Relaxed crystal structures

Sn3S4 (C2/m), relaxed in r2SCAN+rVV10:
{"group": "C2/m", "cell": {"a": 12.545, "b": 3.787, "c": 7.854, "beta": 96.53}, "sites": [["Sn", "2a", 0, 0, 0], ["Sn", "4i", 0.712, 0, 0.2798], ["S", "4i", 0.6364, 0, 0.9545], ["S", "4i", 0.0709, 0, 0.3118]]}
